Relaxed surfaces of Pd3Ge2Sn (Pnma)

Miller indices refer to the conventional cell with roughly a = 17.7 Å, b = 3.6 Å, c = 6.3 Å. A slab's termination, or an adsorbate's site, needn't be the most stable one. Unless it was free, the lattice is the bulk crystal's, which may come from another functional.

A (001) slab (32 Ge, 48 Pd and 16 Sn atoms), relaxed in RPBE:
96
Lattice="7.3511 0 0 3.6755 18.3586 0 0 0 26.1892" pbc="T T F"
Sn 6.421 13.407 6.84
Sn 10.093 13.882 6.97
Ge 2.742 1.513 7.315
Ge 2.735 8.031 7.259
Ge 6.423 0.634 7.507
Ge 6.433 7.195 7.454
Pd 4.813 15.404 7.949
Pd 0.582 2.652 8.046
Pd 4.911 2.654 8.041
Pd 8.031 15.406 7.951
Pd 4.929 9.148 8.128
Pd 7.918 9.16 8.155
Pd 4.234 6.369 8.522
Pd 4.207 12.163 8.489
Pd 8.641 12.15 8.495
Pd 8.595 6.397 8.586
Ge 6.42 11.091 8.577
Pd 4.887 18.308 8.676
Pd 7.948 18.302 8.659
Sn 6.425 4.643 8.922
Ge 10.099 16.557 9.069
Sn 2.742 4.133 9.154
Ge 2.756 10.191 9.207
Ge 6.42 16.482 9.494
Sn 4.55 14.089 10.343
Sn 8.294 14.071 10.34
Ge 0.941 1.81 10.428
Ge 4.563 1.775 10.405
Ge 4.588 8.022 10.397
Ge 8.271 8.108 10.457
Pd 6.454 6.329 11.027
Pd 6.405 12.058 11.01
Pd 10.111 18.347 11.024
Pd 2.741 6.303 11.084
Pd 2.768 12.043 11.1
Pd 2.739 0.053 11.225
Pd 6.401 2.896 11.764
Pd 2.787 2.957 11.817
Pd 2.816 9.204 11.791
Pd 6.372 9.162 11.825
Pd 10.091 15.518 11.849
Pd 6.43 15.509 11.866
Ge 8.233 10.98 12.447
Sn 8.24 4.905 12.539
Ge 4.621 11.001 12.521
Ge 4.546 17.232 12.546
Sn 4.628 4.942 12.557
Ge 8.303 17.249 12.568
Ge 6.427 1.105 13.556
Ge 2.748 1.152 13.633
Ge 2.736 7.364 13.565
Ge 6.444 7.402 13.636
Sn 2.709 13.418 13.591
Sn 6.46 13.407 13.591
Pd 8.299 9.231 14.243
Pd 0.88 2.829 14.297
Pd 4.623 2.838 14.338
Pd 4.543 9.148 14.313
Pd 4.594 15.434 14.35
Pd 8.251 15.425 14.36
Pd 4.572 6.323 15.033
Pd 4.595 11.982 14.995
Pd 4.579 18.3 15.008
Pd 8.274 18.347 14.974
Pd 8.288 6.368 15.064
Pd 8.251 12.104 15.214
Sn 2.739 4.307 15.736
Ge 6.447 10.245 15.657
Ge 2.723 10.293 15.699
Sn 6.445 4.345 15.759
Ge 6.46 16.583 15.767
Ge 10.063 16.567 15.768
Sn 4.597 14.053 16.803
Ge 4.574 8.172 16.931
Ge 0.907 1.513 16.967
Ge 4.591 2.102 16.956
Sn 8.251 14.076 17.159
Pd 3.089 0.118 17.503
Pd 6.089 0.114 17.512
Ge 8.261 7.297 17.499
Pd 3.025 11.985 17.535
Pd 6.143 11.957 17.507
Pd 3.118 6.192 17.64
Pd 6.04 6.21 17.654
Pd 2.394 9.223 18
Pd 6.765 9.213 17.982
Pd 2.424 3.072 18.128
Pd 6.751 3.078 18.135
Pd 6.144 15.733 18.164
Pd 10.37 15.715 18.161
Ge 8.253 11.223 18.636
Ge 4.584 17.686 18.735
Ge 4.585 10.382 18.822
Ge 8.259 16.909 18.862
Sn 4.586 4.446 19.153
Sn 8.266 5.047 19.333

A (001) slab with CO added as an adsorbate (1 C, 32 Ge, 1 O, 48 Pd and 16 Sn atoms), relaxed in RPBE with the first 48 atoms held:
98
Lattice="7.3511 0 0 3.6755 18.3586 0 0 0 26.1892" pbc="T T F"
Sn 6.421 13.407 5.59
Sn 10.093 13.882 5.72
Ge 2.735 8.031 6.009
Ge 2.742 1.513 6.065
Ge 6.433 7.195 6.204
Ge 6.423 0.634 6.257
Pd 4.813 15.404 6.699
Pd 8.031 15.406 6.701
Pd 0.582 2.652 6.796
Pd 4.911 2.654 6.791
Pd 4.929 9.148 6.878
Pd 7.918 9.16 6.905
Pd 4.207 12.163 7.239
Pd 8.641 12.15 7.245
Pd 4.234 6.369 7.272
Pd 8.595 6.397 7.336
Ge 6.42 11.091 7.327
Pd 4.887 18.308 7.426
Pd 7.948 18.302 7.409
Sn 6.425 4.643 7.672
Ge 10.099 16.557 7.819
Sn 2.742 4.133 7.904
Ge 2.756 10.191 7.957
Ge 6.42 16.482 8.244
Ge 4.588 8.022 9.147
Sn 4.55 14.089 9.093
Sn 8.294 14.071 9.09
Ge 0.941 1.81 9.178
Ge 4.563 1.775 9.155
Ge 8.271 8.108 9.207
Pd 2.741 6.303 9.834
Pd 6.454 6.329 9.777
Pd 6.405 12.058 9.76
Pd 10.111 18.347 9.774
Pd 2.768 12.043 9.85
Pd 2.739 0.053 9.975
Pd 6.401 2.896 10.514
Pd 2.816 9.204 10.541
Pd 2.787 2.957 10.567
Pd 6.372 9.162 10.575
Pd 6.43 15.509 10.616
Pd 10.091 15.518 10.599
Ge 8.233 10.98 11.197
Sn 4.628 4.942 11.307
Sn 8.24 4.905 11.289
Ge 4.621 11.001 11.271
Ge 4.546 17.232 11.296
Ge 8.303 17.249 11.318
Ge 6.423 1.096 12.295
Ge 2.733 7.369 12.32
Sn 2.709 13.429 12.329
Sn 6.467 13.401 12.336
Ge 2.755 1.128 12.385
Ge 6.448 7.396 12.384
Pd 8.285 9.238 12.999
Pd 0.89 2.814 13.051
Pd 4.622 2.838 13.083
Pd 4.56 9.159 13.063
Pd 4.615 15.414 13.075
Pd 8.251 15.42 13.114
Pd 4.578 12.014 13.746
Pd 8.291 18.336 13.715
Pd 4.574 6.327 13.778
Pd 8.29 6.37 13.826
Pd 4.554 18.276 13.751
Pd 8.269 12.125 13.968
Ge 2.726 10.3 14.433
Ge 6.443 10.291 14.405
Sn 2.746 4.311 14.494
Sn 6.446 4.34 14.517
Ge 6.456 16.577 14.493
Ge 10.085 16.461 14.614
Ge 0.902 1.612 15.579
Sn 4.57 14.116 15.567
Ge 4.607 2.082 15.688
Ge 4.576 8.199 15.671
Sn 8.235 14.113 15.93
Pd 3.04 0.148 16.173
Pd 6.129 0.059 16.224
Ge 8.258 7.314 16.271
Pd 3.031 12.002 16.266
Pd 6.12 11.997 16.259
Pd 3.117 6.223 16.372
Pd 6.04 6.237 16.387
Pd 2.399 9.246 16.736
Pd 6.758 9.244 16.717
Pd 2.437 3.044 16.88
Pd 6.739 3.038 16.899
Pd 6.158 15.805 16.909
Pd 10.352 15.678 17.211
Ge 8.249 11.259 17.341
Ge 4.586 17.828 17.486
Ge 4.581 10.409 17.578
Ge 8.211 17.079 17.664
Sn 4.584 4.463 17.86
Sn 8.269 5.028 18.06
C 3.125 14.965 19.036
O 3.23 14.532 20.1

A (001) slab with CO added as an adsorbate (1 C, 32 Ge, 1 O, 48 Pd and 16 Sn atoms), relaxed in RPBE with the first 48 atoms held:
98
Lattice="7.3511 0 0 3.6755 18.3586 0 0 0 26.1892" pbc="T T F"
Sn 6.421 13.407 5.59
Sn 10.093 13.882 5.72
Ge 2.735 8.031 6.009
Ge 2.742 1.513 6.065
Ge 6.433 7.195 6.204
Ge 6.423 0.634 6.257
Pd 4.813 15.404 6.699
Pd 8.031 15.406 6.701
Pd 0.582 2.652 6.796
Pd 4.911 2.654 6.791
Pd 4.929 9.148 6.878
Pd 7.918 9.16 6.905
Pd 4.207 12.163 7.239
Pd 8.641 12.15 7.245
Pd 4.234 6.369 7.272
Pd 8.595 6.397 7.336
Ge 6.42 11.091 7.327
Pd 4.887 18.308 7.426
Pd 7.948 18.302 7.409
Sn 6.425 4.643 7.672
Ge 10.099 16.557 7.819
Sn 2.742 4.133 7.904
Ge 2.756 10.191 7.957
Ge 6.42 16.482 8.244
Ge 4.588 8.022 9.147
Sn 4.55 14.089 9.093
Sn 8.294 14.071 9.09
Ge 0.941 1.81 9.178
Ge 4.563 1.775 9.155
Ge 8.271 8.108 9.207
Pd 2.741 6.303 9.834
Pd 6.454 6.329 9.777
Pd 6.405 12.058 9.76
Pd 10.111 18.347 9.774
Pd 2.768 12.043 9.85
Pd 2.739 0.053 9.975
Pd 6.401 2.896 10.514
Pd 2.816 9.204 10.541
Pd 2.787 2.957 10.567
Pd 6.372 9.162 10.575
Pd 6.43 15.509 10.616
Pd 10.091 15.518 10.599
Ge 8.233 10.98 11.197
Sn 4.628 4.942 11.307
Sn 8.24 4.905 11.289
Ge 4.621 11.001 11.271
Ge 4.546 17.232 11.296
Ge 8.303 17.249 11.318
Ge 6.394 1.084 12.288
Ge 2.731 7.354 12.32
Sn 2.7 13.42 12.343
Sn 6.465 13.412 12.346
Ge 2.778 1.116 12.367
Ge 6.448 7.396 12.392
Pd 0.892 2.823 13.017
Pd 8.297 9.225 12.989
Pd 4.612 2.844 13.066
Pd 4.542 9.137 13.061
Pd 4.591 15.42 13.078
Pd 8.253 15.438 13.138
Pd 4.592 11.965 13.729
Pd 4.568 18.255 13.722
Pd 4.574 6.316 13.789
Pd 8.287 6.343 13.831
Pd 8.276 18.347 13.777
Pd 8.248 12.138 13.995
Ge 6.45 10.244 14.403
Ge 2.716 10.293 14.442
Sn 2.757 4.292 14.525
Sn 6.428 4.319 14.539
Ge 6.453 16.55 14.58
Ge 10.069 16.539 14.585
Ge 0.886 1.757 15.34
Sn 4.595 14.076 15.506
Ge 4.587 2.004 15.688
Ge 4.57 8.158 15.692
Sn 8.234 14.086 16.024
Pd 2.917 0.142 16.233
Pd 6.121 11.965 16.248
Pd 6.248 0.134 16.256
Ge 8.252 7.275 16.276
Pd 3.038 11.993 16.274
Pd 3.107 6.179 16.406
Pd 6.038 6.191 16.42
Pd 2.392 9.216 16.738
Pd 6.754 9.206 16.726
Pd 2.397 2.953 16.971
Pd 6.76 2.961 16.99
Pd 10.42 15.716 17.077
Pd 6.061 15.756 17.097
Ge 8.249 11.227 17.344
Ge 8.245 16.989 17.471
Ge 4.578 10.379 17.567
Ge 0.919 0.789 17.817
Sn 4.575 4.389 17.859
Sn 8.264 5.02 18.141
C 4.606 15.621 18.592
O 4.532 15.509 19.752
